Cu2Sc2SiGeSe8 (C2)

Cu2Sc2SiGeSe8 was modelled from CuInSiSe4 (I-4; itself a constructed crystal) by replacing 50% of the Si by Ge in an ordered pattern, then replacing In by Sc.

Method
We optimised the atoms and lattice with plane-wave r2SCAN in VASP, keeping the symmetry. We then ran the hybrid HSE06 (VASP) on the result. For comparison we relaxed it with PBEsol (VASP).

Computing times, on virtual CPUs of a shared AMD EPYC server
Method | k-points | One run
r2SCAN (VASP) | 4×4×4 | not given
r2SCAN (GPAW) | 4×4×4 | 17 min on 8 CPUs
PBEsol (VASP) | 4×4×4 | not given
HSE06 (VASP) | 3×3×2 | not given
One run is the wall time to compute the 14-atom cell from scratch, at fixed geometry with those k-points, plus any analysis of its bands, orbitals and charges, which differs between methods.

Structure
The crystal is monoclinic (C2). Its primitive cell in POSCAR format:
Cu2Sc2SiGeSe8
1.0
-2.9513 2.951 -5.2024
2.9513 -2.951 -5.2024
-5.901 -5.9002 0
Ge Si Cu Se Sc
1 1 2 8 2
Direct
0.498 0.998 0.75
0.0022 0.5022 0.25
0.9958 0.0041 0.0026
0.5041 0.4958 0.4974
0.6279 0.1043 0.9936
0.1316 0.6046 0.4823
0.6216 0.6363 0.7373
0.1195 0.154 0.2373
0.6043 0.1279 0.5064
0.1046 0.6316 0.0177
0.1363 0.1216 0.7627
0.654 0.6195 0.2627
0.5004 0.4996 0.0029
0.9996 0.0004 0.4971

Stability
At 0 K, the machine-learned potential SevenNet-0+D3(BJ) finds no imaginary vibration in a supercell of 56 atoms.

Properties
Property | Method and value
Band gap (eV) | r2SCAN gives 1.23, HSE06 gives 2.03, PBEsol gives 0.96
Formation energy (eV/atom) | r2SCAN gives −0.820, PBEsol gives −0.658
Volume per atom (Å³) | r2SCAN gives 25.88, PBEsol gives 25.00
Harmonic-mean electron mass (m_e) | r2SCAN gives 1.154, PBEsol gives 1.062
Harmonic-mean hole mass (m_e) | r2SCAN gives 2.10

In r2SCAN the gap is indirect; the valence edge is mainly Cu d and Se p; the conduction edge is mainly Sc d and Se p.